Relaxed structures from a DFT study of these cases:
- an O vacancy with added 2 H near the interface of monoclinic HfO2(001) on amorphous SiO2
- an O vacancy near the interface of monoclinic HfO2(001) on amorphous SiO2

They can include metastable forms and reference structures, such as a clean host or a free molecule. Learned potentials proposed many of the starting structures, and made any amorphous part.

A periodic cell (H2Hf50O177Si39, charge +4), relaxed in r2SCAN:
268
Lattice="11.4649 0 0 0.1224 11.5557 0 0 0 26.6217" pbc="T T T"
O 10.486 1.843 0.039
O 2.904 8.643 0.035
O 7.969 8.883 0.108
O 3.446 11.312 0.061
O 6.081 4.163 0.236
O 1.217 6.726 0.2
O 2.774 2.286 0.467
O 0.608 9.304 0.456
O 7.452 0.286 0.555
O 9.69 5.272 0.565
Hf 5.687 11.411 0.596
O 5.527 7.031 0.671
Hf 3.616 6.795 0.838
Hf 10.02 9.027 0.926
Hf 0.777 2.244 1.144
Hf 7.715 4.53 1.129
Hf 9.124 0.805 1.322
Hf 4.684 3.198 1.311
Hf 0.155 5.586 1.529
Hf 2.408 10.1 1.484
Hf 6.853 8.02 1.633
O 1.188 0.317 1.738
O 8.281 2.721 1.741
O 3.605 4.941 1.729
O 5.872 9.761 1.873
O 10.663 7.375 1.988
O 5.469 1.48 2.335
O 7.762 6.185 2.409
O 10.132 10.716 2.372
O 0.926 3.779 2.495
O 3.294 8.368 2.528
O 10.815 1.767 2.693
O 8.631 8.685 2.727
O 6.291 4.069 2.753
O 1.644 6.281 2.847
O 3.841 10.98 2.758
O 8.122 0.569 3.224
O 3.526 2.868 3.185
O 10.357 5.14 3.228
O 1.239 9.745 3.23
O 5.87 7.588 3.437
Hf 0.221 0.011 3.58
Hf 7.134 2.317 3.572
Hf 2.635 4.644 3.633
Hf 9.529 6.982 3.657
Hf 4.844 9.369 3.68
Hf 3.977 1.076 3.957
Hf 8.683 10.338 4.04
Hf 10.882 3.37 4.069
Hf 6.339 5.715 4.084
Hf 1.781 7.955 4.063
O 1.937 0.814 4.389
O 8.866 3.041 4.449
O 4.336 5.399 4.477
O 6.673 10.011 4.47
O 11.238 7.593 4.564
O 5.867 1.334 5
O 10.553 10.578 5.031
O 1.314 3.664 5.072
O 8.221 5.952 5.062
O 3.655 8.274 5.135
O 11.151 1.5 5.319
O 6.594 3.807 5.309
O 4.384 10.758 5.32
O 2.073 6.112 5.421
O 8.978 8.418 5.422
O 3.593 2.103 5.868
O 10.511 4.403 5.916
O 1.377 9.024 5.886
O 8.288 11.378 5.885
O 5.983 6.674 6.009
Hf 1.599 1.789 6.209
Hf 8.507 4.071 6.209
Hf 6.3 11.008 6.231
Hf 3.96 6.391 6.299
Hf 10.891 8.649 6.306
Hf 9.915 0.456 6.635
Hf 5.327 2.775 6.615
Hf 0.763 5.105 6.712
Hf 7.72 7.385 6.729
Hf 3.123 9.711 6.661
O 2.131 11.497 7.024
O 9.009 2.276 7.132
O 4.432 4.595 7.174
O 11.26 6.867 7.22
O 6.815 9.211 7.175
O 6.2 1.101 7.638
O 1.669 3.421 7.707
O 8.578 5.685 7.681
O 4.038 8.018 7.749
O 10.856 10.327 7.662
O 7.022 3.622 7.861
O 4.793 10.555 7.917
O 0.095 1.341 7.969
O 2.471 5.965 8.02
O 9.351 8.203 8.217
O 1.993 9.35 8.438
O 8.766 0.109 8.498
O 4.28 2.484 8.515
O 11.127 4.735 8.604
O 6.639 7.049 8.655
Hf 7.918 1.925 8.841
Hf 1.089 11.165 8.809
Hf 3.293 4.213 8.895
Hf 5.726 8.845 8.901
Hf 10.215 6.494 9.069
Hf 4.693 0.644 9.208
Hf 7.068 5.155 9.163
Hf 2.579 7.625 9.276
Hf 9.36 9.947 9.316
Hf 0.114 2.931 9.355
O 2.682 0.323 9.63
O 0.552 7.259 9.78
O 9.592 2.501 9.905
O 7.439 9.459 9.899
O 5.13 5.012 9.963
O 6.581 0.852 10.247
O 1.968 3.201 10.313
O 8.752 5.418 10.29
O 11.257 10.153 10.265
O 7.235 3.357 10.437
O 4.489 7.726 10.416
O 5.147 10.277 10.494
O 0.396 1.026 10.629
O 2.718 5.644 10.631
O 4.306 1.65 11.037
O 2.255 8.931 10.952
O 11.171 4.028 11.227
O 9.894 7.653 11.221
O 8.966 10.968 11.171
Hf 0.375 8.431 11.43
Hf 2.332 1.238 11.477
Hf 9.14 3.831 11.54
Hf 7.005 10.68 11.523
Hf 4.389 5.967 11.586
Hf 6.084 2.322 11.744
Hf 10.593 0.062 11.922
Hf 3.905 9.535 11.917
Hf 1.459 4.545 12.066
O 2.951 11.143 12.332
O 4.932 3.961 12.491
O 1.302 7.017 12.593
O 7.165 0.798 12.826
O 9.612 1.68 12.799
O 2.515 2.874 12.837
O 7.531 9.006 12.787
O 10.688 9.596 12.78
O 7.586 3.193 12.974
O 3.877 7.751 12.998
Hf 9.401 8.082 13.137
O 5.451 10.575 13.089
O 9.455 4.891 13.215
O 3.118 5.457 13.231
O 0.577 0.492 13.265
H 6.91 8.992 13.528
O 4.784 1.676 13.582
Si 8.213 1.825 13.62
Si 3.958 3.144 13.565
Si 2.564 6.946 13.625
O 0.564 4.647 13.785
O 10.624 6.918 14.145
Si 5.013 0.144 14.251
Si 10.643 5.285 14.26
H 8.167 5.869 14.273
O 1.472 9.737 14.351
O 7.981 6.809 14.476
Si 0.754 11.209 14.634
O 3.844 11.204 15.028
O 3.828 3.6 15.055
O 2.246 7.37 15.14
O 8.148 1.782 15.229
O 10.699 10.911 15.177
O 6.146 0.275 15.368
O 9.132 8.814 15.387
Si 1.644 8.78 15.683
O 10.305 4.755 15.758
O 1.435 0.33 15.862
Si 8.334 7.465 15.983
Si 6.864 1.449 16.232
Si 10.343 9.671 16.164
O 0.167 8.704 16.333
O 5.944 2.784 16.371
Si 2.937 11.166 16.366
Si 4.565 3.651 16.498
O 6.93 7.822 16.587
O 2.635 9.591 16.677
O 4.774 5.224 16.768
O 9.216 6.659 17.026
Si 10.346 5.48 17.212
O 3.515 3.038 17.536
O 0.326 6.145 17.47
O 3.461 0.405 17.587
O 9.791 10.124 17.569
O 7.202 0.849 17.681
O 4.685 7.743 17.739
Si 6.177 8.363 17.928
O 6.438 9.94 17.859
Si 4.322 6.173 18.019
O 2.765 6.017 18.334
Si 3.069 1.767 18.419
O 10.004 4.536 18.478
O 1.487 1.76 18.684
Si 7.018 11.179 18.741
Si 1.248 6.216 18.814
Si 9.955 10.601 19.126
O 10.784 0.339 19.198
O 5.237 5.648 19.235
O 6.778 7.774 19.311
O 1.074 7.648 19.51
O 8.408 10.882 19.529
Si 0.382 1.391 19.821
O 3.924 1.816 19.766
O 0.744 5.046 19.809
O 5.831 11.436 19.779
Si 10.783 4.274 19.915
O 10.662 9.431 19.978
Si 6.313 6.451 20.135
O 11.016 2.713 20.171
O 7.585 5.525 20.423
O 1.819 9.972 20.414
Si 0.639 8.848 20.473
Si 4.767 0.803 20.701
O 1.147 0.832 21.141
O 9.935 4.819 21.174
O 5.83 1.663 21.544
O 5.552 6.81 21.524
Si 2.191 11.101 21.539
O 3.776 11.483 21.515
Si 8.424 4.972 21.695
O 5.287 4.179 21.943
O 0.487 8.382 22.02
O 7.792 3.531 22.159
Si 6.279 2.967 22.365
Si 5.067 5.664 22.559
O 8.334 6.089 22.886
O 3.551 5.788 23.028
O 1.719 10.491 22.983
Si 0.728 9.238 23.372
O 6.068 2.489 23.908
O 5.965 5.761 23.91
O 10.783 9.75 23.956
Si 7.354 6.519 24.112
O 10.14 0.667 24.269
O 11.266 2.961 24.349
O 1.651 4.769 24.295
O 7.115 8.094 24.319
O 3.532 1.383 24.538
Si 3.189 5.164 24.482
O 8.283 10.38 24.46
O 1.329 8.305 24.551
O 10.621 5.446 24.741
Si 9.813 10.739 24.756
Si 4.784 2.416 24.853
O 4.052 3.846 24.891
Si 0.306 4.351 25.003
Si 11.094 1.592 25.136
Si 7.286 9.394 25.271
O 8.066 5.961 25.492
O 1.12 1.052 25.644
O 3.477 6.208 25.635
O 5.945 10.173 25.689
Si 9.663 6.172 25.805
Si 2.755 1.073 25.924
O 10.122 7.683 26.008
Si 1.403 8.194 26.146
O 5.189 1.815 26.335
O 9.977 10.772 26.387
O 0.547 4.077 26.616

A periodic cell (H2Hf50O177Si39, charge +3, net moment 1 μB), relaxed in r2SCAN:
268
Lattice="11.4649 0 0 0.1224 11.5557 0 0 0 26.6217" pbc="T T T"
O 0.538 4.082 0.002
O 2.886 8.647 0.043
O 10.479 1.848 0.05
O 7.956 8.881 0.11
O 3.439 11.317 0.062
O 6.086 4.166 0.245
O 1.195 6.728 0.194
O 2.764 2.292 0.472
O 0.593 9.309 0.465
O 7.444 0.291 0.562
O 9.678 5.278 0.562
Hf 5.678 11.419 0.617
O 5.5 7.036 0.691
Hf 3.589 6.798 0.863
Hf 10.005 9.032 0.939
Hf 7.714 4.528 1.15
Hf 0.768 2.248 1.16
Hf 9.115 0.81 1.339
Hf 4.685 3.201 1.325
Hf 0.141 5.59 1.539
Hf 2.4 10.107 1.495
Hf 6.839 8.02 1.642
O 1.179 0.324 1.74
O 3.595 4.934 1.722
O 8.282 2.724 1.754
O 5.866 9.765 1.876
O 10.647 7.377 1.987
O 5.462 1.478 2.337
O 7.751 6.188 2.415
O 10.122 10.717 2.375
O 0.911 3.786 2.501
O 3.289 8.376 2.529
O 10.805 1.769 2.704
O 8.62 8.69 2.728
O 6.285 4.065 2.765
O 1.651 6.293 2.823
O 3.838 10.986 2.756
O 8.117 0.576 3.233
O 3.523 2.875 3.191
O 10.345 5.147 3.231
O 1.233 9.753 3.232
O 5.872 7.6 3.448
Hf 0.213 0.019 3.595
Hf 7.132 2.324 3.601
Hf 2.621 4.649 3.64
Hf 9.517 6.991 3.671
Hf 4.838 9.377 3.692
Hf 3.969 1.081 3.969
Hf 10.861 3.375 4.089
Hf 6.33 5.72 4.098
Hf 1.772 7.959 4.068
Hf 8.675 10.341 4.054
O 1.928 0.816 4.385
O 8.851 3.05 4.469
O 4.326 5.419 4.451
O 6.665 10.024 4.47
O 11.229 7.602 4.557
O 5.861 1.344 5.005
O 10.545 10.588 5.034
O 1.303 3.667 5.066
O 8.215 5.961 5.07
O 3.643 8.281 5.128
O 11.144 1.507 5.327
O 6.588 3.818 5.328
O 4.378 10.761 5.322
O 2.06 6.112 5.392
O 8.97 8.424 5.417
O 3.586 2.089 5.866
O 10.494 4.408 5.922
O 1.366 9.024 5.885
O 8.281 11.384 5.89
O 5.97 6.669 6.009
Hf 1.592 1.788 6.225
Hf 6.291 11.014 6.245
Hf 8.484 4.093 6.255
Hf 3.944 6.389 6.295
Hf 10.879 8.65 6.317
Hf 5.315 2.784 6.636
Hf 9.906 0.467 6.652
Hf 0.757 5.1 6.71
Hf 7.706 7.386 6.742
Hf 3.112 9.706 6.671
O 2.124 11.494 7.025
O 8.999 2.294 7.142
O 4.373 4.574 7.115
O 11.257 6.867 7.204
O 6.806 9.219 7.168
O 6.202 1.104 7.644
O 1.633 3.404 7.686
O 8.57 5.704 7.699
O 4.032 8.013 7.734
O 10.85 10.33 7.659
O 7 3.654 7.911
O 4.786 10.559 7.915
O 0.085 1.327 7.976
O 2.452 5.969 7.982
O 9.353 8.215 8.199
O 1.99 9.34 8.437
O 8.764 0.124 8.501
O 4.251 2.469 8.5
O 11.138 4.738 8.598
O 6.629 7.068 8.639
Hf 1.092 11.153 8.82
Hf 7.909 1.955 8.859
Hf 3.282 4.228 8.897
Hf 5.712 8.853 8.908
Hf 10.211 6.492 9.061
Hf 4.695 0.653 9.212
Hf 7.036 5.213 9.276
Hf 2.585 7.593 9.284
Hf 9.355 9.956 9.31
Hf 0.112 2.931 9.356
O 2.686 0.314 9.632
O 5.04 4.937 9.839
O 0.551 7.252 9.781
O 9.599 2.494 9.917
O 7.437 9.464 9.892
O 6.591 0.86 10.249
O 1.975 3.192 10.296
O 8.838 5.392 10.271
O 11.252 10.144 10.259
O 4.46 7.753 10.373
O 7.253 3.356 10.464
O 5.155 10.29 10.49
O 0.405 1.014 10.631
O 2.745 5.65 10.581
O 2.24 8.956 10.945
O 4.319 1.643 11.039
O 11.199 4.018 11.229
O 9.884 7.664 11.194
O 8.969 10.974 11.164
Hf 0.381 8.42 11.428
Hf 2.34 1.24 11.475
Hf 9.158 3.846 11.545
Hf 7.009 10.685 11.519
Hf 4.542 5.966 11.558
Hf 6.102 2.322 11.758
Hf 10.599 0.049 11.92
Hf 3.902 9.536 11.896
Hf 1.511 4.579 12.012
O 2.963 11.152 12.339
O 4.954 3.934 12.478
O 1.345 7.008 12.561
O 7.171 0.789 12.838
O 9.63 1.645 12.825
O 2.523 2.883 12.821
O 7.563 9.068 12.825
O 10.684 9.584 12.774
O 7.615 3.18 12.993
O 3.912 7.776 12.986
Hf 9.387 8.066 13.102
O 5.449 10.574 13.081
O 9.488 4.895 13.224
O 3.191 5.458 13.194
O 0.585 0.483 13.268
Si 3.962 3.15 13.547
H 6.915 9.03 13.542
O 4.782 1.672 13.59
Si 8.229 1.808 13.627
Si 2.618 6.935 13.583
O 0.62 4.688 13.753
O 10.646 6.938 14.122
Si 5.01 0.139 14.24
Si 10.696 5.304 14.237
H 8.182 5.861 14.238
O 1.48 9.724 14.335
O 7.997 6.797 14.466
Si 0.759 11.192 14.626
O 3.836 3.602 15.043
O 3.847 11.196 15.028
O 2.27 7.351 15.103
O 8.156 1.758 15.24
O 10.707 10.891 15.173
O 6.141 0.258 15.367
O 9.137 8.798 15.398
O 10.376 4.766 15.743
Si 1.658 8.752 15.652
O 1.434 0.301 15.868
Si 8.346 7.445 15.971
Si 6.865 1.428 16.226
Si 10.359 9.645 16.152
O 0.185 8.679 16.316
O 5.945 2.764 16.375
Si 2.939 11.136 16.359
Si 4.565 3.63 16.484
O 6.943 7.797 16.589
O 2.647 9.558 16.657
O 4.777 5.199 16.778
O 9.22 6.633 17.018
Si 10.37 5.476 17.199
O 3.508 3.005 17.512
O 0.333 6.164 17.492
O 3.452 0.366 17.595
O 9.825 10.108 17.565
O 7.2 0.831 17.68
O 4.691 7.721 17.734
Si 6.183 8.342 17.918
O 6.434 9.922 17.857
Si 4.325 6.153 18.018
O 2.771 5.998 18.344
Si 3.071 1.74 18.406
O 10.026 4.522 18.462
O 1.49 1.746 18.685
Si 7.022 11.16 18.735
Si 1.258 6.215 18.829
Si 9.967 10.585 19.119
O 10.784 0.33 19.215
O 5.236 5.634 19.241
O 6.776 7.765 19.311
O 1.108 7.643 19.537
O 8.416 10.855 19.516
O 3.933 1.8 19.749
Si 0.386 1.385 19.824
O 0.745 5.046 19.822
O 5.845 11.42 19.788
Si 10.786 4.27 19.908
O 10.676 9.418 19.976
Si 6.308 6.444 20.136
O 11.021 2.709 20.171
O 7.58 5.517 20.422
O 1.827 9.978 20.422
Si 0.652 8.848 20.483
Si 4.777 0.799 20.695
O 1.154 0.837 21.147
O 9.927 4.811 21.163
O 5.835 1.672 21.531
O 5.546 6.808 21.523
Si 2.199 11.107 21.547
O 3.784 11.488 21.518
Si 8.421 4.974 21.695
O 5.275 4.181 21.949
O 0.492 8.391 22.031
O 7.784 3.539 22.171
Si 6.27 2.971 22.369
Si 5.061 5.667 22.565
O 8.333 6.103 22.874
O 3.547 5.799 23.04
O 1.725 10.499 22.99
Si 0.725 9.252 23.381
O 6.054 2.482 23.906
O 5.97 5.766 23.906
O 10.778 9.772 23.95
Si 7.354 6.534 24.106
O 10.124 0.679 24.28
O 1.649 4.766 24.301
O 7.102 8.107 24.313
O 11.257 2.968 24.358
O 3.519 1.395 24.544
Si 3.184 5.174 24.497
O 8.277 10.383 24.462
O 1.318 8.319 24.56
O 10.621 5.456 24.744
Si 9.804 10.748 24.765
Si 4.775 2.421 24.862
O 4.057 3.858 24.892
Si 0.302 4.357 25.013
Si 11.084 1.599 25.149
Si 7.275 9.402 25.279
O 8.067 5.976 25.479
O 1.111 1.052 25.643
O 3.465 6.218 25.647
O 5.937 10.186 25.695
Si 9.659 6.184 25.806
Si 2.744 1.079 25.933
O 10.115 7.696 26.004
Si 1.386 8.201 26.156
O 5.183 1.823 26.34
O 9.969 10.775 26.391

A periodic cell (H2Hf50O177Si39, charge +2), relaxed in r2SCAN:
268
Lattice="11.4649 0 0 0.1224 11.5557 0 0 0 26.6217" pbc="T T T"
O 0.536 4.087 0.007
O 2.878 8.652 0.048
O 10.481 1.851 0.058
O 7.951 8.881 0.107
O 3.441 11.323 0.063
O 6.098 4.17 0.249
O 1.183 6.732 0.188
O 2.762 2.299 0.473
O 0.587 9.317 0.471
O 7.445 0.296 0.565
O 9.675 5.286 0.556
Hf 5.678 11.426 0.637
O 5.482 7.045 0.7
Hf 3.572 6.802 0.886
Hf 10 9.037 0.949
Hf 0.768 2.253 1.173
Hf 7.721 4.528 1.162
Hf 4.695 3.206 1.338
Hf 9.113 0.815 1.352
Hf 0.138 5.595 1.548
Hf 2.402 10.114 1.504
Hf 6.833 8.02 1.646
O 1.181 0.331 1.741
O 3.598 4.93 1.717
O 8.293 2.727 1.762
O 5.872 9.771 1.878
O 10.641 7.38 1.983
O 5.464 1.477 2.337
O 7.747 6.192 2.412
O 10.122 10.72 2.374
O 0.91 3.793 2.504
O 3.292 8.383 2.529
O 10.806 1.772 2.71
O 8.618 8.695 2.724
O 6.288 4.061 2.769
O 1.665 6.303 2.803
O 3.845 10.991 2.755
O 8.119 0.582 3.237
O 3.53 2.881 3.195
O 10.344 5.154 3.23
O 1.236 9.761 3.232
O 5.876 7.609 3.45
Hf 0.216 0.027 3.608
Hf 7.14 2.332 3.625
Hf 2.62 4.654 3.646
Hf 9.514 7 3.68
Hf 4.842 9.386 3.703
Hf 3.973 1.087 3.982
Hf 10.854 3.382 4.106
Hf 6.33 5.723 4.105
Hf 1.774 7.965 4.074
Hf 8.676 10.345 4.064
O 1.933 0.818 4.383
O 4.327 5.428 4.437
O 8.85 3.055 4.483
O 11.231 7.612 4.547
O 6.667 10.033 4.47
O 5.868 1.355 5.008
O 10.548 10.599 5.032
O 1.306 3.672 5.062
O 8.216 5.969 5.062
O 3.645 8.29 5.124
O 11.152 1.513 5.331
O 6.591 3.832 5.335
O 4.383 10.768 5.325
O 2.063 6.116 5.372
O 8.973 8.432 5.404
O 3.593 2.085 5.867
O 10.493 4.413 5.923
O 1.367 9.029 5.881
O 8.284 11.392 5.889
O 5.968 6.67 6.001
Hf 1.601 1.789 6.239
Hf 8.475 4.113 6.293
Hf 3.943 6.39 6.297
Hf 10.877 8.657 6.323
Hf 6.293 11.018 6.258
Hf 9.907 0.481 6.664
Hf 5.324 2.799 6.659
Hf 0.762 5.101 6.709
Hf 7.708 7.387 6.744
Hf 3.114 9.707 6.681
O 2.129 11.496 7.028
O 4.351 4.568 7.092
O 9.012 2.312 7.151
O 11.274 6.875 7.186
O 6.809 9.228 7.166
O 6.205 1.102 7.648
O 1.63 3.397 7.673
O 8.603 5.733 7.679
O 4.033 8.011 7.727
O 10.857 10.34 7.651
O 6.996 3.665 7.931
O 4.787 10.558 7.917
O 0.089 1.324 7.983
O 2.448 5.974 7.958
O 9.365 8.235 8.168
O 1.991 9.339 8.435
O 8.766 0.134 8.494
O 4.241 2.462 8.497
O 11.164 4.743 8.59
O 6.634 7.08 8.61
Hf 1.094 11.151 8.831
Hf 7.904 1.979 8.867
Hf 3.263 4.23 8.899
Hf 5.714 8.849 8.916
Hf 10.214 6.497 9.042
Hf 4.697 0.657 9.217
Hf 2.582 7.578 9.289
Hf 9.355 9.964 9.301
Hf 0.101 2.934 9.368
Hf 7.01 5.275 9.391
O 2.691 0.305 9.636
O 5.008 4.903 9.798
O 0.557 7.251 9.773
O 9.605 2.489 9.93
O 7.443 9.468 9.888
O 6.591 0.86 10.247
O 8.912 5.365 10.227
O 1.975 3.173 10.292
O 11.249 10.135 10.251
O 4.44 7.759 10.356
O 7.27 3.332 10.466
O 2.738 5.64 10.545
O 5.159 10.287 10.491
O 0.407 0.997 10.635
O 2.229 8.967 10.944
O 4.324 1.636 11.045
O 9.88 7.663 11.138
O 8.966 10.989 11.147
O 11.208 4.016 11.234
Hf 0.379 8.406 11.428
Hf 2.343 1.235 11.477
Hf 9.147 3.874 11.544
Hf 4.636 5.97 11.521
Hf 7.008 10.693 11.512
Hf 6.11 2.333 11.764
Hf 10.596 0.026 11.919
Hf 3.898 9.528 11.89
Hf 1.535 4.59 11.989
O 2.968 11.15 12.346
O 4.96 3.916 12.48
O 1.368 6.996 12.541
O 7.162 0.785 12.843
O 2.517 2.879 12.818
O 10.656 9.552 12.755
O 9.638 1.601 12.856
O 7.606 9.153 12.88
O 7.63 3.168 13.009
O 3.926 7.793 12.994
Hf 9.344 8.014 13.044
O 5.442 10.571 13.08
O 9.497 4.911 13.225
O 3.222 5.446 13.184
O 0.586 0.466 13.269
Si 3.955 3.154 13.54
O 4.769 1.669 13.601
Si 8.233 1.788 13.631
Si 2.647 6.919 13.56
H 6.95 9.125 13.589
O 0.639 4.71 13.742
O 10.647 6.956 14.102
Si 4.997 0.135 14.232
Si 10.716 5.323 14.22
H 8.155 5.848 14.217
O 1.474 9.707 14.325
O 7.989 6.783 14.464
Si 0.752 11.173 14.621
O 3.827 3.593 15.044
O 3.839 11.187 15.03
O 2.272 7.33 15.083
O 8.15 1.739 15.248
O 10.701 10.868 15.167
O 6.123 0.246 15.372
O 9.126 8.78 15.411
Si 1.656 8.725 15.631
O 10.402 4.777 15.731
O 1.42 0.275 15.875
Si 8.339 7.427 15.963
Si 10.357 9.618 16.14
Si 6.856 1.413 16.221
O 0.186 8.656 16.305
O 5.941 2.752 16.383
Si 2.929 11.112 16.353
Si 4.559 3.614 16.478
O 6.935 7.776 16.591
O 2.643 9.532 16.645
O 4.773 5.181 16.786
O 9.202 6.61 17.021
Si 10.369 5.471 17.189
O 3.502 2.986 17.508
O 0.321 6.172 17.506
O 3.434 0.339 17.6
O 9.842 10.091 17.562
O 7.191 0.818 17.681
O 4.682 7.708 17.737
Si 6.176 8.328 17.912
O 6.423 9.909 17.858
Si 4.316 6.14 18.017
O 2.762 5.985 18.346
Si 3.064 1.721 18.397
O 10.03 4.505 18.449
O 1.484 1.741 18.686
Si 7.019 11.146 18.731
Si 1.252 6.21 18.835
Si 9.97 10.57 19.11
O 10.781 0.32 19.218
O 5.22 5.627 19.249
O 6.766 7.757 19.311
O 8.417 10.837 19.506
O 1.115 7.632 19.555
O 3.929 1.784 19.739
Si 0.382 1.377 19.823
O 0.739 5.037 19.825
O 5.852 11.409 19.797
Si 10.779 4.26 19.9
O 10.678 9.409 19.979
Si 6.295 6.439 20.135
O 11.014 2.7 20.171
O 7.567 5.51 20.416
O 1.827 9.975 20.426
Si 0.654 8.844 20.49
Si 4.777 0.793 20.691
O 1.153 0.834 21.146
O 9.916 4.806 21.151
O 5.828 1.678 21.526
O 5.539 6.808 21.524
Si 2.199 11.106 21.548
O 3.785 11.484 21.52
Si 8.412 4.976 21.69
O 5.266 4.184 21.956
O 0.492 8.393 22.038
O 7.775 3.542 22.172
Si 6.261 2.973 22.372
Si 5.056 5.671 22.573
O 8.328 6.113 22.859
O 1.725 10.501 22.992
O 3.545 5.81 23.052
Si 0.721 9.258 23.388
O 6.05 2.478 23.905
O 5.975 5.774 23.905
O 10.772 9.784 23.943
Si 7.357 6.548 24.099
O 10.121 0.687 24.285
O 1.652 4.759 24.306
O 7.097 8.12 24.306
O 11.251 2.973 24.366
O 3.517 1.405 24.549
Si 3.183 5.181 24.51
O 8.273 10.39 24.463
O 1.312 8.329 24.566
O 10.627 5.465 24.743
Si 9.8 10.755 24.769
Si 4.774 2.427 24.87
O 4.067 3.868 24.889
Si 0.301 4.362 25.021
Si 11.084 1.603 25.158
Si 7.269 9.411 25.284
O 8.074 5.991 25.464
O 1.111 1.051 25.638
O 3.458 6.224 25.66
O 5.934 10.197 25.699
Si 9.663 6.196 25.805
Si 2.743 1.085 25.94
O 10.116 7.709 25.998
Si 1.378 8.208 26.165
O 5.184 1.831 26.344
O 9.967 10.778 26.391
